Relaxed point defects in HfAl2 (P63/mmc)

Each is one defect in a periodic cell, named by the atoms that it adds and removes. Nearby atoms may have rearranged, and its site needn't be the most stable one. Unless it was free, the lattice is the bulk crystal's, which may come from another functional.

One interstitial He atom (Al32HeHf16), relaxed in r2SCAN with the lattice free:
49
Lattice="-0.0024 -0.0092 -8.6921 -5.2491 -9.0752 -0.011 -5.2493 9.0753 0.0081" pbc="T T T"
He -1.616 2.665 -8.424
Hf -2.625 -1.519 -8.157
Hf -5.02 -6.052 -8.147
Hf -7.875 -1.498 -8.143
Hf -5.191 3.02 -8.143
Al -6.529 -3.809 -6.559
Al -3.953 -3.77 -6.536
Al -5.261 -1.573 -6.531
Al -3.903 0.746 -6.542
Al -9.136 0.767 -6.521
Al -6.579 0.76 -6.533
Al -1.351 0.764 -6.476
Al -7.831 2.984 -6.51
Al -6.522 5.316 -6.516
Al -3.978 5.33 -6.485
Al -5.257 7.534 -6.518
Al -2.741 3 -6.368
Hf -5.252 -6.061 -4.942
Hf -7.876 -1.517 -4.917
Hf -2.63 -1.521 -4.92
Hf -5.269 3.016 -4.896
Al -10.489 -0.005 -4.354
Al -5.253 -0.012 -4.369
Al -7.87 4.538 -4.352
Al -7.878 -4.507 -4.338
Hf -5.242 -3.032 -3.812
Hf -7.872 1.51 -3.803
Hf -2.63 1.499 -3.789
Hf -5.248 6.057 -3.792
Al -5.249 -7.522 -2.207
Al -6.52 -5.274 -2.214
Al -3.949 -5.319 -2.196
Al -7.883 -2.97 -2.21
Al -2.622 -3.002 -2.197
Al -9.157 -0.764 -2.183
Al -6.599 -0.778 -2.196
Al -3.922 -0.813 -2.211
Al -1.347 -0.791 -2.196
Al -5.251 1.538 -2.195
Al -6.517 3.763 -2.19
Al -3.961 3.76 -2.164
Hf -2.695 1.376 -0.655
Hf -5.267 -3.064 -0.573
Hf -7.848 1.51 -0.57
Hf -5.273 6.067 -0.566
Al -10.495 0.002 -0.009
Al -5.255 -0.022 -0.021
Al -7.828 4.551 -0.01
Al -2.746 4.717 -0.004
